Relaxed structures from a DFT study of atomic H adsorbed on Si-terminated tetragonal MoSi2(112) precovered with 3.2 CH per nm²

They can include metastable forms and reference structures, such as a clean host or a free molecule. Learned potentials proposed many of the starting structures, and made any amorphous part.

A slab (C4H5Mo24Si60), relaxed in rev-vdW-DF2 with the first 48 atoms held:
93
Lattice="12.8556 0 0 -3.222 9.6417 0 0 0 22.5" pbc="T T F"
Si 3.178 3.18 6
Si 9.606 3.18 6
Si -0.039 6.394 6
Si 6.389 6.394 6
Si 3.172 9.608 6
Si 9.6 9.608 6
Si 5.609 2.397 6.673
Si 12.036 2.397 6.673
Si 2.392 5.611 6.673
Si 8.82 5.611 6.673
Si -0.825 8.825 6.673
Si 5.603 8.825 6.673
Mo 1.581 1.583 7.321
Mo 8.009 1.583 7.321
Mo 4.793 4.797 7.321
Mo 11.22 4.797 7.321
Mo 1.576 8.011 7.321
Mo 8.004 8.011 7.321
Si 3.982 0.769 7.968
Si 10.41 0.769 7.968
Si 0.765 3.983 7.968
Si 7.193 3.983 7.968
Si 3.977 7.197 7.968
Si 10.404 7.197 7.968
Si 3.196 3.199 8.641
Si 9.624 3.199 8.641
Si -0.02 6.413 8.641
Si 6.407 6.413 8.641
Si 3.191 9.627 8.641
Si 9.619 9.627 8.641
Mo 5.597 2.385 9.289
Mo 12.024 2.385 9.289
Mo 2.38 5.599 9.289
Mo 8.808 5.599 9.289
Mo -0.836 8.813 9.289
Mo 5.591 8.813 9.289
Si 1.57 1.571 9.937
Si 7.997 1.571 9.937
Si 4.781 4.785 9.937
Si 11.209 4.785 9.937
Si 1.564 7.999 9.937
Si 7.992 7.999 9.937
Si 4 0.787 10.609
Si 10.428 0.787 10.609
Si 0.784 4.001 10.609
Si 7.212 4.001 10.609
Si 3.995 7.215 10.609
Si 10.423 7.215 10.609
Mo 3.203 3.2 11.32
Mo 9.625 3.198 11.3
Mo -0.027 6.404 11.263
Mo 6.404 6.415 11.321
Mo 3.189 9.63 11.275
Mo 9.62 9.613 11.324
Si 2.394 5.618 11.845
Si 5.603 2.394 11.917
Si 12.026 2.392 11.925
Si 8.813 5.612 11.888
Si -0.829 8.808 11.923
Si 5.603 8.827 11.867
Si 1.598 1.577 12.63
Si 8.014 1.601 12.602
Si -1.608 4.821 12.585
Si 4.791 4.82 12.649
Si 1.579 8.045 12.594
Si 8.01 8.058 12.67
Mo 4.019 0.775 13.185
Mo 10.408 0.782 13.177
Mo 7.214 4.015 13.184
Mo 0.786 4.054 13.152
Mo -2.394 7.164 13.185
Mo 3.957 7.25 13.166
Si 3.016 3.238 13.882
Si 9.467 3.26 13.855
Si -0.053 6.402 13.876
Si 6.181 6.554 13.876
Si 3.15 9.611 13.886
Si 12.731 0.088 13.954
Si 2.27 5.82 14.314
Si 5.806 2.341 14.442
Si 8.913 5.669 14.399
Si -0.611 2.392 14.46
Si -0.599 8.72 14.473
Si 5.436 9.101 14.531
C 4.059 2.255 14.996
C 10.492 2.276 14.977
C 7.196 5.553 14.987
C -2.361 8.586 14.982
H 3.708 1.993 15.998
H 10.144 2.049 15.99
H 6.871 5.314 16.002
H -2.715 8.271 15.967
H 5.438 9.008 16.041

A slab (C4H5Mo24Si60), relaxed in rev-vdW-DF2 with the first 48 atoms held:
93
Lattice="12.8556 0 0 -3.222 9.6417 0 0 0 22.5" pbc="T T F"
Si 3.178 3.18 6
Si 9.606 3.18 6
Si -0.039 6.394 6
Si 6.389 6.394 6
Si 3.172 9.608 6
Si 9.6 9.608 6
Si 5.609 2.397 6.673
Si 12.036 2.397 6.673
Si 2.392 5.611 6.673
Si 8.82 5.611 6.673
Si -0.825 8.825 6.673
Si 5.603 8.825 6.673
Mo 1.581 1.583 7.321
Mo 8.009 1.583 7.321
Mo 4.793 4.797 7.321
Mo 11.22 4.797 7.321
Mo 1.576 8.011 7.321
Mo 8.004 8.011 7.321
Si 3.982 0.769 7.968
Si 10.41 0.769 7.968
Si 0.765 3.983 7.968
Si 7.193 3.983 7.968
Si 3.977 7.197 7.968
Si 10.404 7.197 7.968
Si 3.196 3.199 8.641
Si 9.624 3.199 8.641
Si -0.02 6.413 8.641
Si 6.407 6.413 8.641
Si 3.191 9.627 8.641
Si 9.619 9.627 8.641
Mo 5.597 2.385 9.289
Mo 12.024 2.385 9.289
Mo 2.38 5.599 9.289
Mo 8.808 5.599 9.289
Mo -0.836 8.813 9.289
Mo 5.591 8.813 9.289
Si 1.57 1.571 9.937
Si 7.997 1.571 9.937
Si 4.781 4.785 9.937
Si 11.209 4.785 9.937
Si 1.564 7.999 9.937
Si 7.992 7.999 9.937
Si 4 0.787 10.609
Si 10.428 0.787 10.609
Si 0.784 4.001 10.609
Si 7.212 4.001 10.609
Si 3.995 7.215 10.609
Si 10.423 7.215 10.609
Mo 3.21 3.197 11.301
Mo 9.628 3.193 11.312
Mo -0.034 6.418 11.31
Mo 6.41 6.409 11.317
Mo 3.182 9.629 11.277
Mo 9.614 9.62 11.28
Si 5.618 8.815 11.837
Si 5.614 2.39 11.922
Si 12.025 2.382 11.921
Si 2.386 5.62 11.856
Si 8.806 5.622 11.914
Si -0.823 8.818 11.91
Si 1.608 1.605 12.565
Si 8.03 1.615 12.612
Si 11.246 4.801 12.633
Si 1.567 8.043 12.648
Si 8.044 8.044 12.638
Si 4.772 4.797 12.666
Mo 0.79 3.987 13.132
Mo 3.955 7.246 13.142
Mo 4.007 0.796 13.177
Mo 10.451 0.754 13.203
Mo 7.218 4.002 13.187
Mo 10.426 7.245 13.171
Si 3.06 3.303 13.896
Si 9.528 3.315 13.926
Si 0.087 6.248 13.9
Si 6.178 6.484 13.867
Si 3.102 9.617 13.901
Si 9.614 9.608 13.91
Si 5.414 9.039 14.278
Si 8.968 5.643 14.428
Si -0.908 9.036 14.425
Si -0.56 2.32 14.476
Si 5.815 2.32 14.47
Si 2.469 5.657 14.517
C 4.055 2.227 14.986
C 10.534 2.22 14.981
C 7.228 5.539 14.987
C -0.964 7.284 14.969
H 10.172 1.898 15.961
H 3.687 1.961 15.981
H 6.904 5.29 16.001
H 2.473 5.562 16.026
H -1.24 6.949 15.974

A slab (C4H5Mo24Si60), relaxed in rev-vdW-DF2 with the first 48 atoms held:
93
Lattice="12.8556 0 0 -3.222 9.6417 0 0 0 22.5" pbc="T T F"
Si 3.178 3.18 6
Si 9.606 3.18 6
Si -0.039 6.394 6
Si 6.389 6.394 6
Si 3.172 9.608 6
Si 9.6 9.608 6
Si 5.609 2.397 6.673
Si 12.036 2.397 6.673
Si 2.392 5.611 6.673
Si 8.82 5.611 6.673
Si -0.825 8.825 6.673
Si 5.603 8.825 6.673
Mo 1.581 1.583 7.321
Mo 8.009 1.583 7.321
Mo 4.793 4.797 7.321
Mo 11.22 4.797 7.321
Mo 1.576 8.011 7.321
Mo 8.004 8.011 7.321
Si 3.982 0.769 7.968
Si 10.41 0.769 7.968
Si 0.765 3.983 7.968
Si 7.193 3.983 7.968
Si 3.977 7.197 7.968
Si 10.404 7.197 7.968
Si 3.196 3.199 8.641
Si 9.624 3.199 8.641
Si -0.02 6.413 8.641
Si 6.407 6.413 8.641
Si 3.191 9.627 8.641
Si 9.619 9.627 8.641
Mo 5.597 2.385 9.289
Mo 12.024 2.385 9.289
Mo 2.38 5.599 9.289
Mo 8.808 5.599 9.289
Mo -0.836 8.813 9.289
Mo 5.591 8.813 9.289
Si 1.57 1.571 9.937
Si 7.997 1.571 9.937
Si 4.781 4.785 9.937
Si 11.209 4.785 9.937
Si 1.564 7.999 9.937
Si 7.992 7.999 9.937
Si 4 0.787 10.609
Si 10.428 0.787 10.609
Si 0.784 4.001 10.609
Si 7.212 4.001 10.609
Si 3.995 7.215 10.609
Si 10.423 7.215 10.609
Mo 3.198 3.196 11.326
Mo 9.618 3.187 11.266
Mo -0.021 6.419 11.265
Mo 6.412 6.399 11.321
Mo 3.187 9.628 11.305
Mo 9.617 9.633 11.32
Si -0.826 8.832 11.842
Si 5.603 2.391 11.891
Si 12.03 2.395 11.91
Si 2.4 5.614 11.865
Si 8.808 5.595 11.92
Si 5.59 8.826 11.931
Si 11.235 4.815 12.544
Si 1.573 1.613 12.645
Si 8.061 1.596 12.594
Si 8.024 8.002 12.628
Si 4.806 4.839 12.67
Si 1.573 8.01 12.654
Mo 0.749 4.048 13.136
Mo 3.979 0.805 13.216
Mo 10.437 0.826 13.166
Mo 7.259 3.942 13.182
Mo -2.395 7.191 13.17
Mo 3.982 7.206 13.175
Si 6.268 0.071 13.862
Si 9.647 3.179 13.885
Si 2.945 3.339 13.893
Si -0.054 6.339 13.87
Si 9.653 9.425 13.886
Si 6.312 6.516 13.951
Si -0.645 8.682 14.31
Si 5.73 2.463 14.424
Si -0.857 2.614 14.431
Si 9.071 5.482 14.461
Si 2.247 5.868 14.521
Si 5.797 8.808 14.465
C 11.921 0.863 14.98
C 4.006 2.369 14.987
C 7.305 5.372 14.969
C 4.041 8.684 14.974
H 11.654 0.535 15.99
H 3.683 2.077 15.99
H 6.961 5.066 15.96
H 2.207 5.822 16.034
H 3.686 8.441 15.981

A slab (C4H4Mo24Si60), relaxed in rev-vdW-DF2 with the first 48 atoms held:
92
Lattice="12.8556 0 0 -3.222 9.6417 0 0 0 22.5" pbc="T T F"
Si 3.178 3.18 6
Si 9.606 3.18 6
Si -0.039 6.394 6
Si 6.389 6.394 6
Si 3.172 9.608 6
Si 9.6 9.608 6
Si 5.609 2.397 6.673
Si 12.036 2.397 6.673
Si 2.392 5.611 6.673
Si 8.82 5.611 6.673
Si -0.825 8.825 6.673
Si 5.603 8.825 6.673
Mo 1.581 1.583 7.321
Mo 8.009 1.583 7.321
Mo 4.793 4.797 7.321
Mo 11.22 4.797 7.321
Mo 1.576 8.011 7.321
Mo 8.004 8.011 7.321
Si 3.982 0.769 7.968
Si 10.41 0.769 7.968
Si 0.765 3.983 7.968
Si 7.193 3.983 7.968
Si 3.977 7.197 7.968
Si 10.404 7.197 7.968
Si 3.196 3.199 8.641
Si 9.624 3.199 8.641
Si -0.02 6.413 8.641
Si 6.407 6.413 8.641
Si 3.191 9.627 8.641
Si 9.619 9.627 8.641
Mo 5.597 2.385 9.289
Mo 12.024 2.385 9.289
Mo 2.38 5.599 9.289
Mo 8.808 5.599 9.289
Mo -0.836 8.813 9.289
Mo 5.591 8.813 9.289
Si 1.57 1.571 9.937
Si 7.997 1.571 9.937
Si 4.781 4.785 9.937
Si 11.209 4.785 9.937
Si 1.564 7.999 9.937
Si 7.992 7.999 9.937
Si 4 0.787 10.609
Si 10.428 0.787 10.609
Si 0.784 4.001 10.609
Si 7.212 4.001 10.609
Si 3.995 7.215 10.609
Si 10.423 7.215 10.609
Mo 3.199 3.195 11.326
Mo 9.619 3.189 11.264
Mo -0.022 6.415 11.266
Mo 6.404 6.401 11.327
Mo 3.189 9.62 11.307
Mo 9.619 9.634 11.322
Si 2.411 5.607 11.845
Si -0.828 8.828 11.85
Si 5.605 2.39 11.892
Si 12.03 2.397 11.907
Si 8.804 5.594 11.92
Si 5.592 8.826 11.934
Si 11.231 4.813 12.544
Si 1.569 1.602 12.64
Si 8.067 1.598 12.581
Si 1.567 8.022 12.648
Si 8.021 8.003 12.638
Si 4.829 4.829 12.674
Mo 0.756 4.049 13.149
Mo 3.982 0.809 13.212
Mo 10.434 0.835 13.153
Mo 7.263 3.933 13.18
Mo 3.994 7.208 13.203
Mo 10.449 7.187 13.166
Si 6.275 0.083 13.857
Si 9.652 3.18 13.888
Si 2.95 3.284 13.879
Si -0.1 6.358 13.889
Si 9.657 9.424 13.892
Si 6.335 6.556 13.977
Si 2.223 5.832 14.318
Si -0.647 8.692 14.331
Si 5.736 2.46 14.432
Si 11.975 2.609 14.429
Si 9.058 5.48 14.467
Si 5.848 8.827 14.497
C 11.904 0.854 14.977
C 4.012 2.354 14.997
C 7.289 5.362 14.967
C 4.078 8.737 14.971
H 11.645 0.531 15.99
H 3.689 2.053 15.997
H 6.947 5.04 15.955
H 3.711 8.457 15.963
